Relaxed point defects in SiAs2 (Pbam)

Each is one defect in a periodic cell, named by the atoms that it adds and removes. Nearby atoms may have rearranged, and its site needn't be the most stable one. Unless it was free, the lattice is the bulk crystal's, which may come from another functional.

One interstitial Fe atom (As48FeSi24, charge -1, atomic moments summing to 0.9 μB), loosely relaxed in r2SCAN+rVV10:
73
Lattice="-10.1712 0 0 0 0 -10.949 0 -15.0469 0" pbc="T T T"
As -7.318 -14.71 -10.939
Si -9.296 -12.735 -10.942
Fe -7.152 -12.368 -10.945
As -3.429 -11.922 -10.946
As -8.669 -10.362 -10.943
Si -4.166 -9.677 -10.942
As -2.299 -8.191 -10.944
As -7.838 -6.854 -10.94
Si -6.003 -5.329 -10.937
As -1.676 -4.426 -10.932
As -6.774 -3.104 -10.931
Si -0.94 -2.185 -10.938
As -2.777 -0.655 -10.942
As -6.004 -13.581 -9.166
Si -7.047 -10.937 -9.219
As -0.512 -13.388 -9.13
Si -1.959 -11.509 -9.111
As -1.014 -9.255 -9.094
As -5.553 -9.086 -9.107
As -4.583 -5.864 -9.112
As -9.165 -5.81 -9.123
Si -3.14 -3.968 -9.116
Si -8.243 -3.548 -9.113
As -9.695 -1.657 -9.104
As -4.076 -1.721 -9.118
As -7.44 -14.422 -7.309
Si -9.236 -12.863 -7.33
As -3.419 -11.938 -7.285
As -8.448 -10.643 -7.32
Si -4.17 -9.702 -7.284
As -2.325 -8.19 -7.278
As -7.843 -6.859 -7.294
Si -6.011 -5.329 -7.294
As -1.69 -4.44 -7.282
As -6.781 -3.098 -7.283
Si -0.938 -2.206 -7.283
As -2.762 -0.666 -7.287
As -6.13 -13.391 -5.465
As -0.462 -13.365 -5.473
Si -1.937 -11.492 -5.469
Si -7.021 -11.122 -5.464
As -5.6 -9.198 -5.465
As -0.989 -9.237 -5.463
As -4.606 -5.879 -5.461
As -9.165 -5.812 -5.472
Si -3.154 -3.988 -5.466
Si -8.244 -3.55 -5.463
As -9.692 -1.659 -5.46
As -4.075 -1.726 -5.471
As -3.415 -11.946 -3.657
As -2.325 -8.198 -3.654
As -7.434 -14.427 -3.629
Si -9.235 -12.868 -3.613
As -8.448 -10.651 -3.62
Si -4.166 -9.713 -3.647
As -7.845 -6.86 -3.636
Si -6.013 -5.33 -3.634
As -1.692 -4.441 -3.637
As -6.78 -3.099 -3.634
Si -0.939 -2.207 -3.643
As -2.764 -0.667 -3.642
As -6 -13.599 -1.757
As -0.508 -13.383 -1.807
Si -1.959 -11.506 -1.824
As -1.005 -9.257 -1.827
As -5.55 -9.093 -1.834
As -4.586 -5.865 -1.811
As -9.165 -5.808 -1.819
Si -3.14 -3.972 -1.812
Si -8.242 -3.546 -1.812
As -9.696 -1.657 -1.818
As -4.079 -1.727 -1.825
Si -7.051 -10.938 -1.707

One interstitial Fe atom (As48FeSi24, charge +1, atomic moments summing to 2.9 μB), loosely relaxed in r2SCAN+rVV10:
73
Lattice="-10.1712 0 0 0 0 -10.949 0 -15.0469 0" pbc="T T T"
As -3.211 -11.905 -10.903
As -8.365 -10.67 -10.936
Si -4.079 -9.704 -10.932
Si -1.036 -2.16 -10.933
As -2.946 -0.695 -10.861
Fe -3.455 -13.849 -9.136
As -5.964 -13.394 -9.115
As -0.39 -13.361 -9.123
Si -1.703 -11.369 -9.117
Si -6.891 -11.121 -9.118
As -5.508 -9.189 -9.118
As -0.866 -9.1 -9.113
As -4.716 -5.905 -9.131
As -9.276 -5.796 -9.141
Si -3.247 -4.034 -9.134
Si -8.332 -3.546 -9.134
As -4.301 -1.858 -9.141
As -9.766 -1.638 -9.131
As -2.942 -0.692 -7.406
As -7.282 -14.435 -7.286
Si -9.12 -12.909 -7.287
As -3.209 -11.906 -7.345
As -8.364 -10.676 -7.309
Si -4.078 -9.707 -7.301
As -2.247 -8.177 -7.269
As -7.969 -6.862 -7.31
Si -6.128 -5.341 -7.305
As -1.798 -4.387 -7.28
As -6.886 -3.109 -7.294
Si -1.035 -2.158 -7.33
As -5.98 -13.356 -5.463
As -0.383 -13.426 -5.47
Si -6.914 -11.101 -5.467
As -5.482 -9.194 -5.464
As -0.895 -9.249 -5.465
As -9.283 -5.822 -5.483
As -4.698 -5.832 -5.476
Si -3.287 -3.907 -5.48
Si -8.362 -3.561 -5.484
As -9.789 -1.645 -5.494
As -4.218 -1.633 -5.475
Si -1.803 -11.515 -5.449
As -7.947 -6.863 -3.66
Si -6.131 -5.317 -3.659
As -1.825 -4.375 -3.656
As -6.906 -3.092 -3.654
Si -1.032 -2.162 -3.659
As -2.848 -0.613 -3.658
As -7.281 -14.429 -3.644
Si -9.121 -12.902 -3.646
As -3.294 -11.968 -3.649
As -8.386 -10.659 -3.65
Si -4.049 -9.731 -3.644
As -2.212 -8.206 -3.643
As -4.221 -1.633 -1.856
As -5.981 -13.354 -1.817
As -0.383 -13.423 -1.823
Si -1.805 -11.514 -1.84
Si -6.917 -11.1 -1.82
As -5.481 -9.195 -1.826
As -0.896 -9.249 -1.808
As -9.281 -5.823 -1.847
As -4.696 -5.829 -1.838
Si -3.285 -3.905 -1.841
Si -8.359 -3.562 -1.832
As -9.789 -1.648 -1.818
As -7.284 -14.43 -0.005
Si -9.122 -12.903 -0.005
As -2.247 -8.175 -0.015
As -7.967 -6.862 -0.009
Si -6.127 -5.341 -0.013
As -1.798 -4.39 -0.03
As -6.881 -3.106 -0.012

One interstitial Fe atom (As48FeSi24, charge +3, atomic moments summing to 4.3 μB), loosely relaxed in r2SCAN+rVV10:
73
Lattice="-10.1712 0 0 0 0 -10.949 0 -15.0469 0" pbc="T T T"
As -3.246 -11.879 -10.917
Si -4.142 -9.682 -10.948
As -7.93 -6.847 -10.945
Si -6.07 -5.339 -10.947
As -6.8 -3.086 -10.938
Si -0.969 -2.152 -10.926
As -2.915 -0.724 -10.873
Fe -3.507 -13.814 -9.129
As -6.095 -13.386 -9.128
As -0.454 -13.356 -9.135
Si -1.735 -11.339 -9.136
Si -6.983 -11.095 -9.135
As -5.576 -9.181 -9.139
As -0.911 -9.067 -9.136
As -4.664 -5.931 -9.119
As -9.21 -5.749 -9.13
Si -3.17 -4.083 -9.117
Si -8.261 -3.498 -9.111
As -4.232 -1.898 -9.127
As -9.722 -1.596 -9.117
As -3.238 -11.875 -7.358
As -2.911 -0.725 -7.359
As -7.339 -14.457 -7.286
Si -9.18 -12.923 -7.299
As -8.446 -10.68 -7.317
Si -4.146 -9.686 -7.325
As -2.297 -8.175 -7.279
As -7.93 -6.841 -7.295
Si -6.066 -5.34 -7.295
As -1.711 -4.394 -7.266
As -6.801 -3.09 -7.279
Si -0.967 -2.153 -7.31
As -0.439 -13.452 -5.486
As -6.028 -13.362 -5.477
Si -6.983 -11.108 -5.483
As -0.953 -9.258 -5.472
As -5.544 -9.207 -5.48
As -4.648 -5.865 -5.462
As -9.215 -5.77 -5.471
Si -3.21 -3.965 -5.465
Si -8.279 -3.513 -5.465
As -4.169 -1.699 -5.455
As -9.734 -1.612 -5.474
Si -1.851 -11.529 -5.447
As -7.323 -14.44 -3.66
Si -9.177 -12.926 -3.66
As -3.369 -11.978 -3.665
As -8.453 -10.676 -3.664
Si -4.102 -9.727 -3.662
As -2.262 -8.202 -3.653
As -7.914 -6.844 -3.643
Si -6.07 -5.323 -3.645
As -1.734 -4.374 -3.64
As -6.812 -3.078 -3.638
Si -0.983 -2.135 -3.644
As -2.829 -0.613 -3.641
Si -1.856 -11.532 -1.875
As -0.443 -13.453 -1.839
As -6.032 -13.358 -1.832
Si -6.988 -11.104 -1.832
As -0.952 -9.263 -1.826
As -5.543 -9.205 -1.845
As -4.649 -5.866 -1.82
As -9.215 -5.766 -1.832
Si -3.208 -3.969 -1.824
Si -8.274 -3.513 -1.814
As -4.166 -1.703 -1.849
As -9.733 -1.613 -1.809
As -7.341 -14.452 -0.033
Si -9.185 -12.922 -0.023
As -8.453 -10.677 -0.007
As -2.299 -8.16 -0.043
As -1.711 -4.397 -0.009
